Relaxed structures from a DFT study of an adlayer of SiCl on Si-terminated hexagonal MoSi2(10-11)

They can include metastable forms and reference structures, such as a clean host or a free molecule. Learned potentials proposed many of the starting structures, and made any amorphous part.

A slab (Cl4Mo18Si46), relaxed in rev-vdW-DF2 with the first 27 atoms held:
68
Lattice="10.3614 0 0 -1.1248 10.3002 0 0 0 25" pbc="T T F"
Si 4.466 0.665 6
Si 9.451 2.389 6.018
Si 7.545 4.098 6
Si 2.169 5.822 6.018
Si 0.262 7.532 6
Si 5.248 9.255 6.018
Si 1.502 1.751 6.596
Si 4.58 5.184 6.596
Si 7.659 8.617 6.596
Si 7.383 1.099 7.139
Mo 5.476 2.832 7.148
Si 0.1 4.532 7.139
Mo 8.555 6.265 7.148
Si 3.179 7.965 7.139
Mo 1.273 9.699 7.148
Mo 9.818 0.487 7.717
Mo 2.536 3.92 7.717
Mo 5.614 7.354 7.717
Si 3.408 1.566 8.296
Mo 8.417 3.292 8.287
Si 6.487 4.999 8.296
Mo 1.134 6.726 8.287
Si -0.796 8.433 8.296
Mo 4.213 10.159 8.287
Si 0.491 2.657 8.839
Si 3.57 6.09 8.839
Si 6.649 9.524 8.839
Si 1.391 0.355 9.38
Si 6.359 2.077 9.393
Si 4.481 3.778 9.356
Si 9.436 5.557 9.405
Si 7.534 7.237 9.382
Si 2.157 8.927 9.412
Si 8.741 1.48 10.003
Si 1.494 4.891 10.056
Si 4.582 8.326 10.096
Si 4.275 0.712 10.536
Si 7.337 4.202 10.541
Mo 5.438 5.947 10.526
Mo 8.498 9.433 10.506
Mo 2.371 2.528 10.579
Si 0.09 7.723 10.582
Mo 6.754 0.209 11.135
Mo 9.795 3.679 11.089
Mo 2.56 7.027 11.2
Mo 5.345 2.95 11.627
Mo 1.012 9.932 11.647
Si 3.498 4.605 11.698
Mo 8.356 6.461 11.666
Si 0.162 1.288 11.758
Si 6.523 8.181 11.859
Si 0.325 5.895 12.201
Si 7.788 2.374 12.302
Si 3.35 9.237 12.4
Si 3.439 1.654 12.796
Si 1.26 3.389 12.82
Si 9.295 8.596 12.837
Si 8.722 0.072 12.891
Si 6.104 5.027 12.904
Si 4.714 7.004 12.881
Si 5.651 0.786 13.3
Si 8.585 4.419 13.257
Si 2.24 5.618 13.471
Si 1.466 1.194 13.831
Cl 9.281 4.385 15.224
Cl 6.315 0.979 15.261
Cl 2.422 6.006 15.492
Cl 1.099 0.771 15.818

A slab (Cl4Mo18Si46), relaxed in rev-vdW-DF2 with the first 27 atoms held:
68
Lattice="10.3614 0 0 -1.1248 10.3002 0 0 0 25" pbc="T T F"
Si 4.466 0.665 6
Si 9.451 2.389 6.018
Si 7.545 4.098 6
Si 2.169 5.822 6.018
Si 0.262 7.532 6
Si 5.248 9.255 6.018
Si 1.502 1.751 6.596
Si 4.58 5.184 6.596
Si 7.659 8.617 6.596
Si 7.383 1.099 7.139
Mo 5.476 2.832 7.148
Si 0.1 4.532 7.139
Mo 8.555 6.265 7.148
Si 3.179 7.965 7.139
Mo 1.273 9.699 7.148
Mo 9.818 0.487 7.717
Mo 2.536 3.92 7.717
Mo 5.614 7.354 7.717
Si 3.408 1.566 8.296
Mo 8.417 3.292 8.287
Si 6.487 4.999 8.296
Mo 1.134 6.726 8.287
Si -0.796 8.433 8.296
Mo 4.213 10.159 8.287
Si 0.491 2.657 8.839
Si 3.57 6.09 8.839
Si 6.649 9.524 8.839
Si 1.378 0.376 9.37
Si 6.357 2.079 9.401
Si 4.458 3.796 9.377
Si 9.46 5.492 9.395
Si 7.55 7.203 9.374
Si 2.135 8.966 9.397
Si 4.542 8.341 10.029
Si 8.797 1.46 10.064
Si 1.53 4.9 10.066
Si 4.249 0.755 10.544
Mo 2.381 2.531 10.513
Si 7.35 4.172 10.534
Mo 8.501 9.376 10.531
Mo 5.459 5.993 10.556
Si 0.025 7.612 10.552
Mo 9.863 3.643 11.133
Mo 2.501 7.106 11.11
Mo 6.729 0.234 11.168
Mo 5.268 2.995 11.632
Mo 1.05 9.851 11.627
Mo 8.34 6.383 11.708
Si 6.462 8.213 11.663
Si 0.29 1.244 11.88
Si 3.405 4.702 11.909
Si 7.722 2.382 12.327
Si 0.436 5.832 12.316
Si 3.482 9.295 12.334
Si 4.342 6.931 12.765
Si 8.779 0.085 12.904
Si 2.945 1.601 12.903
Si 1.508 3.543 12.861
Si 6.302 4.879 12.856
Si 9.218 8.523 12.885
Si 5.422 1.041 13.294
Si 8.725 4.291 13.292
Si 1.261 7.864 13.274
Si 6.481 7.031 13.774
Cl 1.933 7.889 15.247
Cl 6.089 1.066 15.263
Cl 9.395 4.39 15.263
Cl 6.866 7.539 15.743

A slab (Cl5Mo18Si47), relaxed in rev-vdW-DF2 with the first 27 atoms held:
70
Lattice="10.3614 0 0 -1.1248 10.3002 0 0 0 25" pbc="T T F"
Si 4.466 0.665 6
Si 9.451 2.389 6.018
Si 7.545 4.098 6
Si 2.169 5.822 6.018
Si 0.262 7.532 6
Si 5.248 9.255 6.018
Si 1.502 1.751 6.596
Si 4.58 5.184 6.596
Si 7.659 8.617 6.596
Si 7.383 1.099 7.139
Mo 5.476 2.832 7.148
Si 0.1 4.532 7.139
Mo 8.555 6.265 7.148
Si 3.179 7.965 7.139
Mo 1.273 9.699 7.148
Mo 9.818 0.487 7.717
Mo 2.536 3.92 7.717
Mo 5.614 7.354 7.717
Si 3.408 1.566 8.296
Mo 8.417 3.292 8.287
Si 6.487 4.999 8.296
Mo 1.134 6.726 8.287
Si -0.796 8.433 8.296
Mo 4.213 10.159 8.287
Si 0.491 2.657 8.839
Si 3.57 6.09 8.839
Si 6.649 9.524 8.839
Si 7.559 7.199 9.349
Si 1.386 0.355 9.399
Si 6.36 2.092 9.398
Si 4.447 3.803 9.377
Si 9.457 5.507 9.399
Si 2.161 8.952 9.399
Si 8.771 1.432 9.966
Si 4.567 8.312 10.018
Si 1.517 4.896 10.073
Si 4.306 0.81 10.505
Mo 5.451 5.975 10.53
Mo 2.35 2.516 10.586
Si 7.326 4.201 10.565
Si 0.067 7.656 10.555
Mo 8.524 9.388 10.569
Mo 6.75 0.169 11.081
Mo 9.764 3.641 11.13
Mo 2.549 7.093 11.147
Mo 5.303 3 11.648
Si 6.533 8.066 11.624
Mo 8.392 6.398 11.657
Mo 1.108 9.891 11.72
Si 0.258 1.313 11.811
Si 3.374 4.634 11.922
Si 7.806 2.258 12.23
Si 3.466 9.342 12.195
Si 0.461 5.85 12.311
Si 3.609 1.621 12.806
Si 1.361 3.541 12.835
Si 8.761 0.052 12.891
Si 6.331 5.521 12.931
Si 4.391 6.88 12.854
Si 9.181 8.431 12.957
Si 8.667 4.443 13.322
Si 1.296 7.86 13.3
Si 5.411 9.134 13.457
Si 1.594 1.396 13.833
Si 6.439 3.388 13.834
Cl 9.528 4.565 15.232
Cl 1.987 7.879 15.261
Cl 5.387 9.429 15.514
Cl 1.171 0.828 15.774
Cl 6.107 2.868 15.794

A slab (Cl5Mo18Si47), relaxed in rev-vdW-DF2 with the first 27 atoms held:
70
Lattice="10.3614 0 0 -1.1248 10.3002 0 0 0 25" pbc="T T F"
Si 4.466 0.665 6
Si 9.451 2.389 6.018
Si 7.545 4.098 6
Si 2.169 5.822 6.018
Si 0.262 7.532 6
Si 5.248 9.255 6.018
Si 1.502 1.751 6.596
Si 4.58 5.184 6.596
Si 7.659 8.617 6.596
Si 7.383 1.099 7.139
Mo 5.476 2.832 7.148
Si 0.1 4.532 7.139
Mo 8.555 6.265 7.148
Si 3.179 7.965 7.139
Mo 1.273 9.699 7.148
Mo 9.818 0.487 7.717
Mo 2.536 3.92 7.717
Mo 5.614 7.354 7.717
Si 3.408 1.566 8.296
Mo 8.417 3.292 8.287
Si 6.487 4.999 8.296
Mo 1.134 6.726 8.287
Si -0.796 8.433 8.296
Mo 4.213 10.159 8.287
Si 0.491 2.657 8.839
Si 3.57 6.09 8.839
Si 6.649 9.524 8.839
Si 1.384 0.354 9.386
Si 6.369 2.09 9.389
Si 4.479 3.773 9.351
Si 9.448 5.528 9.397
Si 7.538 7.222 9.403
Si 2.156 8.939 9.399
Si 8.756 1.46 10.011
Si 1.499 4.877 10.037
Si 4.55 8.322 10.034
Si 4.282 0.729 10.511
Si 7.343 4.221 10.549
Mo 5.442 5.956 10.547
Si 0.113 7.69 10.51
Mo 2.363 2.521 10.589
Mo 8.505 9.388 10.597
Mo 6.721 0.214 11.084
Mo 9.799 3.674 11.118
Mo 2.558 7.013 11.147
Mo 5.345 2.952 11.625
Mo 1.083 9.924 11.628
Si 3.493 4.593 11.689
Mo 8.376 6.456 11.733
Si 0.188 1.256 11.809
Si 6.413 8.189 11.799
Si 0.361 5.899 12.202
Si 7.749 2.409 12.318
Si 3.43 9.249 12.367
Si 8.612 0.089 12.834
Si 3.476 1.609 12.794
Si 1.278 3.406 12.825
Si -0.564 8.461 12.809
Si 6.109 5.012 12.921
Si 4.607 6.971 12.871
Si 5.691 0.823 13.292
Si 8.6 4.409 13.302
Si 2.295 5.656 13.478
Si 7.776 8.249 13.831
Si 1.509 1.249 13.864
Cl 6.387 0.945 15.253
Cl 9.343 4.398 15.252
Cl 2.35 6.058 15.512
Cl 1.037 0.695 15.799
Cl 7.347 7.685 15.773

A slab (Cl5Mo18Si47), relaxed in rev-vdW-DF2 with the first 27 atoms held:
70
Lattice="10.3614 0 0 -1.1248 10.3002 0 0 0 25" pbc="T T F"
Si 4.466 0.665 6
Si 9.451 2.389 6.018
Si 7.545 4.098 6
Si 2.169 5.822 6.018
Si 0.262 7.532 6
Si 5.248 9.255 6.018
Si 1.502 1.751 6.596
Si 4.58 5.184 6.596
Si 7.659 8.617 6.596
Si 7.383 1.099 7.139
Mo 5.476 2.832 7.148
Si 0.1 4.532 7.139
Mo 8.555 6.265 7.148
Si 3.179 7.965 7.139
Mo 1.273 9.699 7.148
Mo 9.818 0.487 7.717
Mo 2.536 3.92 7.717
Mo 5.614 7.354 7.717
Si 3.408 1.566 8.296
Mo 8.417 3.292 8.287
Si 6.487 4.999 8.296
Mo 1.134 6.726 8.287
Si -0.796 8.433 8.296
Mo 4.213 10.159 8.287
Si 0.491 2.657 8.839
Si 3.57 6.09 8.839
Si 6.649 9.524 8.839
Si 1.376 0.341 9.395
Si 6.358 2.104 9.39
Si 4.451 3.794 9.393
Si 9.445 5.519 9.401
Si 7.539 7.225 9.378
Si 2.159 8.931 9.395
Si 8.759 1.469 10.016
Si 4.568 8.321 10.013
Si 1.519 4.881 10.07
Si 4.272 0.737 10.494
Si 7.325 4.226 10.535
Mo 5.459 5.971 10.521
Si 0.088 7.619 10.514
Mo 2.341 2.491 10.592
Mo 8.514 9.394 10.606
Mo 6.728 0.221 11.062
Mo 9.769 3.673 11.119
Mo 2.582 7.055 11.171
Mo 5.307 2.963 11.642
Mo 8.367 6.475 11.665
Mo 1.118 9.845 11.661
Si 0.235 1.292 11.815
Si 6.39 8.178 11.819
Si 3.378 4.622 11.92
Si 7.752 2.412 12.287
Si 0.396 5.853 12.338
Si 3.536 9.29 12.302
Si 8.604 0.108 12.823
Si 3.482 1.541 12.787
Si 1.353 3.521 12.838
Si 4.575 6.934 12.849
Si -0.713 8.408 12.818
Si 6.054 5.022 12.908
Si 5.735 0.862 13.291
Si 8.507 4.516 13.297
Si 1.518 7.724 13.336
Si 1.495 1.347 13.858
Si 7.671 8.273 13.896
Cl 6.392 0.916 15.267
Cl 9.201 4.478 15.263
Cl 2.213 7.899 15.287
Cl 0.966 0.735 15.762
Cl 7.212 7.733 15.834

A slab (Cl5Mo18Si47), relaxed in rev-vdW-DF2 with the first 27 atoms held:
70
Lattice="10.3614 0 0 -1.1248 10.3002 0 0 0 25" pbc="T T F"
Si 4.466 0.665 6
Si 9.451 2.389 6.018
Si 7.545 4.098 6
Si 2.169 5.822 6.018
Si 0.262 7.532 6
Si 5.248 9.255 6.018
Si 1.502 1.751 6.596
Si 4.58 5.184 6.596
Si 7.659 8.617 6.596
Si 7.383 1.099 7.139
Mo 5.476 2.832 7.148
Si 0.1 4.532 7.139
Mo 8.555 6.265 7.148
Si 3.179 7.965 7.139
Mo 1.273 9.699 7.148
Mo 9.818 0.487 7.717
Mo 2.536 3.92 7.717
Mo 5.614 7.354 7.717
Si 3.408 1.566 8.296
Mo 8.417 3.292 8.287
Si 6.487 4.999 8.296
Mo 1.134 6.726 8.287
Si -0.796 8.433 8.296
Mo 4.213 10.159 8.287
Si 0.491 2.657 8.839
Si 3.57 6.09 8.839
Si 6.649 9.524 8.839
Si 1.375 0.373 9.387
Si 6.357 2.101 9.405
Si 4.455 3.803 9.389
Si 9.443 5.492 9.399
Si 7.547 7.218 9.352
Si 2.146 8.964 9.404
Si 4.554 8.34 10.025
Si 8.793 1.466 10.076
Si 1.528 4.897 10.067
Si 4.236 0.774 10.534
Mo 2.379 2.531 10.509
Si 7.349 4.189 10.531
Si 0.047 7.614 10.504
Mo 5.433 5.983 10.578
Mo 8.493 9.375 10.586
Mo 6.689 0.246 11.092
Mo 2.514 7.093 11.131
Mo 9.867 3.62 11.171
Mo 8.347 6.391 11.578
Mo 1.054 9.841 11.639
Mo 5.279 3.034 11.656
Si 6.46 8.186 11.714
Si 0.266 1.199 11.934
Si 3.398 4.725 11.918
Si 7.71 2.373 12.342
Si 0.404 5.847 12.299
Si 3.509 9.339 12.324
Si 4.41 7.105 12.782
Si 8.551 0.078 12.866
Si 2.946 1.596 12.907
Si 1.534 3.52 12.864
Si 6.325 5.003 12.889
Si 9.378 8.298 12.868
Si 5.439 1.077 13.287
Si 8.667 4.363 13.267
Si 1.371 7.786 13.293
Si 6.013 6.773 14.486
Si 7.651 8.587 14.452
Cl 9.284 4.581 15.249
Cl 6.108 1.02 15.26
Cl 2.04 7.834 15.259
Cl 5.415 6.287 16.407
Cl 8.057 9.206 16.396

A slab (Cl6Mo18Si48), relaxed in rev-vdW-DF2 with the first 27 atoms held:
72
Lattice="10.3614 0 0 -1.1248 10.3002 0 0 0 25" pbc="T T F"
Si 4.466 0.665 6
Si 9.451 2.389 6.018
Si 7.545 4.098 6
Si 2.169 5.822 6.018
Si 0.262 7.532 6
Si 5.248 9.255 6.018
Si 1.502 1.751 6.596
Si 4.58 5.184 6.596
Si 7.659 8.617 6.596
Si 7.383 1.099 7.139
Mo 5.476 2.832 7.148
Si 0.1 4.532 7.139
Mo 8.555 6.265 7.148
Si 3.179 7.965 7.139
Mo 1.273 9.699 7.148
Mo 9.818 0.487 7.717
Mo 2.536 3.92 7.717
Mo 5.614 7.354 7.717
Si 3.408 1.566 8.296
Mo 8.417 3.292 8.287
Si 6.487 4.999 8.296
Mo 1.134 6.726 8.287
Si -0.796 8.433 8.296
Mo 4.213 10.159 8.287
Si 0.491 2.657 8.839
Si 3.57 6.09 8.839
Si 6.649 9.524 8.839
Si 7.545 7.223 9.35
Si 1.379 0.353 9.392
Si 6.358 2.097 9.393
Si 4.451 3.793 9.408
Si 9.449 5.51 9.394
Si 2.154 8.941 9.402
Si 8.772 1.456 10.013
Si 4.564 8.32 10.017
Si 1.53 4.884 10.062
Si 4.269 0.733 10.491
Si 7.343 4.205 10.504
Si 0.058 7.639 10.508
Mo 2.36 2.495 10.584
Mo 5.441 5.965 10.59
Mo 8.515 9.384 10.627
Mo 6.723 0.219 11.075
Mo 9.806 3.634 11.107
Mo 2.515 7.073 11.157
Mo 8.353 6.402 11.581
Mo 5.331 2.998 11.675
Si 6.448 8.151 11.736
Mo 1.106 9.863 11.671
Si 0.228 1.257 11.851
Si 3.409 4.677 11.949
Si 7.785 2.372 12.266
Si 0.395 5.855 12.288
Si 3.523 9.345 12.346
Si 3.466 1.595 12.774
Si 1.399 3.543 12.816
Si 4.418 7.087 12.791
Si 8.539 0.031 12.88
Si 6.358 4.966 12.92
Si 9.367 8.262 12.925
Si 8.71 4.448 13.24
Si 5.733 0.938 13.294
Si 1.362 7.823 13.307
Si 1.513 1.395 13.886
Si 5.932 6.659 14.537
Si 7.569 8.471 14.452
Cl 9.302 4.494 15.242
Cl 6.329 1.038 15.284
Cl 2.053 7.898 15.268
Cl 1.171 0.917 15.856
Cl 5.276 6.13 16.425
Cl 7.837 8.989 16.453

A slab (Cl6Mo18Si48), relaxed in rev-vdW-DF2 with the first 27 atoms held:
72
Lattice="10.3614 0 0 -1.1248 10.3002 0 0 0 25" pbc="T T F"
Si 4.466 0.665 6
Si 9.451 2.389 6.018
Si 7.545 4.098 6
Si 2.169 5.822 6.018
Si 0.262 7.532 6
Si 5.248 9.255 6.018
Si 1.502 1.751 6.596
Si 4.58 5.184 6.596
Si 7.659 8.617 6.596
Si 7.383 1.099 7.139
Mo 5.476 2.832 7.148
Si 0.1 4.532 7.139
Mo 8.555 6.265 7.148
Si 3.179 7.965 7.139
Mo 1.273 9.699 7.148
Mo 9.818 0.487 7.717
Mo 2.536 3.92 7.717
Mo 5.614 7.354 7.717
Si 3.408 1.566 8.296
Mo 8.417 3.292 8.287
Si 6.487 4.999 8.296
Mo 1.134 6.726 8.287
Si -0.796 8.433 8.296
Mo 4.213 10.159 8.287
Si 0.491 2.657 8.839
Si 3.57 6.09 8.839
Si 6.649 9.524 8.839
Si 1.375 0.347 9.401
Si 6.365 2.085 9.396
Si 4.454 3.78 9.401
Si 9.444 5.519 9.395
Si 7.532 7.214 9.401
Si 2.161 8.951 9.395
Si 8.775 1.446 10.012
Si 1.493 4.88 10.012
Si 4.572 8.313 10.012
Si 4.282 0.762 10.498
Si 7.361 4.196 10.498
Si 0.079 7.628 10.498
Mo 2.363 2.508 10.606
Mo 5.442 5.941 10.605
Mo 8.521 9.374 10.607
Mo 6.733 0.204 11.094
Mo 9.812 3.639 11.094
Mo 2.529 7.071 11.094
Mo 5.34 2.991 11.68
Mo 8.419 6.424 11.679
Mo 1.137 9.857 11.68
Si 0.252 1.272 11.835
Si 3.33 4.704 11.833
Si 6.41 8.138 11.834
Si 7.75 2.432 12.305
Si 0.468 5.865 12.306
Si 3.547 9.298 12.307
Si 8.638 0.087 12.811
Si 3.506 1.509 12.818
Si 1.353 3.519 12.812
Si 6.584 4.944 12.818
Si 4.432 6.951 12.812
Si -0.696 8.373 12.818
Si 5.75 0.902 13.316
Si 8.827 4.336 13.315
Si 1.548 7.769 13.316
Si 1.522 1.381 13.901
Si 4.599 4.813 13.901
Si 7.679 8.249 13.9
Cl 6.453 0.995 15.276
Cl 9.53 4.428 15.275
Cl 2.249 7.859 15.277
Cl 0.993 0.769 15.807
Cl 4.071 4.205 15.808
Cl 7.15 7.638 15.806

A slab (Cl6Mo18Si48), relaxed in rev-vdW-DF2 with the first 27 atoms held:
72
Lattice="10.3614 0 0 -1.1248 10.3002 0 0 0 25" pbc="T T F"
Si 4.466 0.665 6
Si 9.451 2.389 6.018
Si 7.545 4.098 6
Si 2.169 5.822 6.018
Si 0.262 7.532 6
Si 5.248 9.255 6.018
Si 1.502 1.751 6.596
Si 4.58 5.184 6.596
Si 7.659 8.617 6.596
Si 7.383 1.099 7.139
Mo 5.476 2.832 7.148
Si 0.1 4.532 7.139
Mo 8.555 6.265 7.148
Si 3.179 7.965 7.139
Mo 1.273 9.699 7.148
Mo 9.818 0.487 7.717
Mo 2.536 3.92 7.717
Mo 5.614 7.354 7.717
Si 3.408 1.566 8.296
Mo 8.417 3.292 8.287
Si 6.487 4.999 8.296
Mo 1.134 6.726 8.287
Si -0.796 8.433 8.296
Mo 4.213 10.159 8.287
Si 0.491 2.657 8.839
Si 3.57 6.09 8.839
Si 6.649 9.524 8.839
Si 1.383 0.376 9.307
Si 4.472 3.788 9.349
Si 6.365 2.089 9.393
Si 9.428 5.531 9.398
Si 7.526 7.234 9.383
Si 2.146 8.93 9.405
Si 8.75 1.461 10.01
Si 1.504 4.893 10.071
Si 4.587 8.319 10.096
Si 4.258 0.763 10.492
Si 7.319 4.199 10.535
Mo 5.421 5.948 10.536
Si 0.065 7.66 10.522
Mo 2.363 2.514 10.593
Mo 8.518 9.401 10.602
Mo 6.708 0.223 11.128
Mo 9.79 3.67 11.097
Mo 2.551 7.073 11.36
Mo 1.028 9.905 11.532
Mo 5.316 2.951 11.616
Si 0.202 1.246 11.735
Si 3.484 4.608 11.724
Mo 8.338 6.453 11.666
Si 6.514 8.211 11.902
Si 0.273 5.822 12.249
Si 7.742 2.445 12.323
Si 3.464 9.353 12.283
Si 8.567 0.241 12.849
Si 3.192 1.462 12.888
Si 1.18 3.256 12.862
Si 6.081 4.969 12.925
Si 4.794 6.972 12.919
Si 9.407 8.344 12.974
Si 5.538 0.968 13.304
Si 8.55 4.44 13.293
Si 1.416 8.229 13.327
Si 2.151 5.41 13.536
Si 1.4 1.426 14.42
Si 8.914 10.007 14.575
Cl 9.291 4.465 15.247
Cl 6.211 1.014 15.268
Cl 1.887 8.689 15.312
Cl 2.75 5.452 15.505
Cl 1.789 2.018 16.383
Cl 8.279 9.495 16.47

A slab (Cl6Mo18Si48), relaxed in rev-vdW-DF2 with the first 27 atoms held:
72
Lattice="10.3614 0 0 -1.1248 10.3002 0 0 0 25" pbc="T T F"
Si 4.466 0.665 6
Si 9.451 2.389 6.018
Si 7.545 4.098 6
Si 2.169 5.822 6.018
Si 0.262 7.532 6
Si 5.248 9.255 6.018
Si 1.502 1.751 6.596
Si 4.58 5.184 6.596
Si 7.659 8.617 6.596
Si 7.383 1.099 7.139
Mo 5.476 2.832 7.148
Si 0.1 4.532 7.139
Mo 8.555 6.265 7.148
Si 3.179 7.965 7.139
Mo 1.273 9.699 7.148
Mo 9.818 0.487 7.717
Mo 2.536 3.92 7.717
Mo 5.614 7.354 7.717
Si 3.408 1.566 8.296
Mo 8.417 3.292 8.287
Si 6.487 4.999 8.296
Mo 1.134 6.726 8.287
Si -0.796 8.433 8.296
Mo 4.213 10.159 8.287
Si 0.491 2.657 8.839
Si 3.57 6.09 8.839
Si 6.649 9.524 8.839
Si 1.376 0.363 9.361
Si 6.366 2.076 9.398
Si 4.459 3.786 9.394
Si 9.422 5.509 9.39
Si 7.544 7.226 9.361
Si 2.152 8.953 9.396
Si 1.471 4.906 10.013
Si 8.78 1.479 10.07
Si 4.58 8.311 10.056
Si 4.244 0.758 10.543
Mo 2.358 2.541 10.505
Si 0.075 7.632 10.499
Si 7.319 4.177 10.582
Mo 8.513 9.405 10.552
Mo 5.438 5.945 10.656
Mo 6.723 0.209 11.107
Mo 9.831 3.657 11.15
Mo 2.546 7.113 11.16
Mo 8.402 6.447 11.571
Mo 1.039 9.862 11.613
Mo 5.224 2.898 11.696
Si 6.508 8.174 11.733
Si 3.294 4.693 11.755
Si 0.283 1.25 11.865
Si 0.432 5.848 12.293
Si 3.456 9.292 12.305
Si 7.632 2.418 12.384
Si 8.644 0.228 12.798
Si 2.967 1.593 12.865
Si 1.471 3.501 12.854
Si 4.348 6.752 12.948
Si 9.4 8.373 12.855
Si 6.615 5.492 13.143
Si 5.504 0.915 13.292
Si 8.699 4.314 13.323
Si 1.371 7.816 13.293
Si 4.646 4.394 13.759
Si 6.217 7.43 14.464
Si 7.929 9.046 14.551
Cl 6.22 0.845 15.249
Cl 9.482 4.511 15.251
Cl 1.995 7.868 15.27
Cl 4.121 3.841 15.687
Cl 5.426 7.289 16.391
Cl 8.546 9.809 16.366

A slab (Cl9Mo18Si51), relaxed in rev-vdW-DF2 with the first 27 atoms held:
78
Lattice="10.3614 0 0 -1.1248 10.3002 0 0 0 25" pbc="T T F"
Si 4.466 0.665 6
Si 9.451 2.389 6.018
Si 7.545 4.098 6
Si 2.169 5.822 6.018
Si 0.262 7.532 6
Si 5.248 9.255 6.018
Si 1.502 1.751 6.596
Si 4.58 5.184 6.596
Si 7.659 8.617 6.596
Si 7.383 1.099 7.139
Mo 5.476 2.832 7.148
Si 0.1 4.532 7.139
Mo 8.555 6.265 7.148
Si 3.179 7.965 7.139
Mo 1.273 9.699 7.148
Mo 9.818 0.487 7.717
Mo 2.536 3.92 7.717
Mo 5.614 7.354 7.717
Si 3.408 1.566 8.296
Mo 8.417 3.292 8.287
Si 6.487 4.999 8.296
Mo 1.134 6.726 8.287
Si -0.796 8.433 8.296
Mo 4.213 10.159 8.287
Si 0.491 2.657 8.839
Si 3.57 6.09 8.839
Si 6.649 9.524 8.839
Si 1.398 0.354 9.34
Si 7.548 7.241 9.334
Si 6.369 2.09 9.392
Si 4.471 3.791 9.368
Si 9.445 5.515 9.379
Si 2.153 8.929 9.398
Si 8.769 1.451 10.039
Si 1.462 4.891 10.027
Si 4.527 8.32 10.052
Si 4.259 0.761 10.524
Si 7.395 4.261 10.527
Mo 2.38 2.502 10.632
Mo 5.431 5.962 10.56
Si 0.096 7.631 10.578
Mo 8.477 9.414 10.576
Mo 9.813 3.582 11.126
Mo 6.691 0.24 11.168
Mo 2.535 7.03 11.197
Mo 8.365 6.462 11.549
Mo 1.111 9.85 11.608
Si 0.378 1.174 11.707
Mo 5.335 3.115 11.705
Si 3.316 4.656 11.679
Si 6.393 8.118 11.669
Si 7.649 2.471 12.199
Si 0.287 5.782 12.31
Si 3.468 9.238 12.379
Si 1.323 3.565 12.837
Si 6.429 5.218 12.756
Si 9.243 8.448 12.81
Si 7.415 10.282 12.898
Si 3.209 1.367 12.991
Si 4.292 6.56 13.068
Si 5.582 1.154 13.245
Si 9.528 2.22 13.512
Si 1.682 6.938 13.761
Si 4.513 4.329 14.038
Si 7.748 6.751 14.018
Si 0.792 9.042 13.975
Si 4.485 8.471 14.456
Si 2.675 2.975 14.63
Si 6.784 8.795 14.676
Cl 6.145 1.307 15.245
Cl 1.978 5.845 15.536
Cl 9.45 2.494 15.554
Cl 8.841 5.89 15.551
Cl 0.411 9.851 15.829
Cl 5.449 4.583 15.925
Cl 3.665 8.579 16.363
Cl 2.37 2.646 16.629
Cl 7.379 9.295 16.594

A slab (Cl9Mo18Si51), relaxed in rev-vdW-DF2 with the first 27 atoms held:
78
Lattice="10.3614 0 0 -1.1248 10.3002 0 0 0 25" pbc="T T F"
Si 4.466 0.665 6
Si 9.451 2.389 6.018
Si 7.545 4.098 6
Si 2.169 5.822 6.018
Si 0.262 7.532 6
Si 5.248 9.255 6.018
Si 1.502 1.751 6.596
Si 4.58 5.184 6.596
Si 7.659 8.617 6.596
Si 7.383 1.099 7.139
Mo 5.476 2.832 7.148
Si 0.1 4.532 7.139
Mo 8.555 6.265 7.148
Si 3.179 7.965 7.139
Mo 1.273 9.699 7.148
Mo 9.818 0.487 7.717
Mo 2.536 3.92 7.717
Mo 5.614 7.354 7.717
Si 3.408 1.566 8.296
Mo 8.417 3.292 8.287
Si 6.487 4.999 8.296
Mo 1.134 6.726 8.287
Si -0.796 8.433 8.296
Mo 4.213 10.159 8.287
Si 0.491 2.657 8.839
Si 3.57 6.09 8.839
Si 6.649 9.524 8.839
Si 4.462 3.801 9.345
Si 7.54 7.245 9.325
Si 1.378 0.369 9.353
Si 6.361 2.087 9.388
Si 9.451 5.54 9.387
Si 2.133 8.937 9.4
Si 8.781 1.445 10.048
Si 1.472 4.904 10.022
Si 4.516 8.332 10.066
Si 4.25 0.768 10.52
Si 7.362 4.225 10.514
Mo 2.374 2.526 10.592
Mo 5.432 5.972 10.567
Si 0.06 7.687 10.63
Mo 8.452 9.37 10.592
Mo 9.814 3.606 11.117
Mo 6.684 0.23 11.192
Mo 2.535 7.049 11.206
Mo 5.275 3.088 11.627
Mo 8.349 6.413 11.558
Mo 1.096 9.907 11.572
Si 3.28 4.657 11.716
Si 6.422 8.139 11.679
Si 0.279 1.162 11.832
Si 7.624 2.462 12.227
Si 0.319 5.787 12.234
Si 3.44 9.271 12.399
Si 8.657 0.277 12.847
Si 1.283 3.552 12.818
Si 6.363 5.094 12.771
Si 3.169 1.365 12.986
Si 4.343 6.582 12.996
Si 5.537 1.203 13.245
Si 8.637 8.278 13.155
Si 9.096 3.404 13.723
Si 1.598 7 13.717
Si 0.437 9 13.832
Si 8.407 5.567 13.919
Si 4.454 4.36 14.056
Si 4.699 8.514 14.348
Si 2.627 2.971 14.616
Si 6.947 9.164 14.584
Cl 6.059 1.4 15.253
Cl 9.552 2.365 15.451
Cl 1.91 5.908 15.493
Cl 0.493 9.812 15.742
Cl 8.471 6.329 15.841
Cl 5.306 4.674 15.97
Cl 3.905 8.418 16.265
Cl 2.342 2.651 16.62
Cl 7.442 9.523 16.553
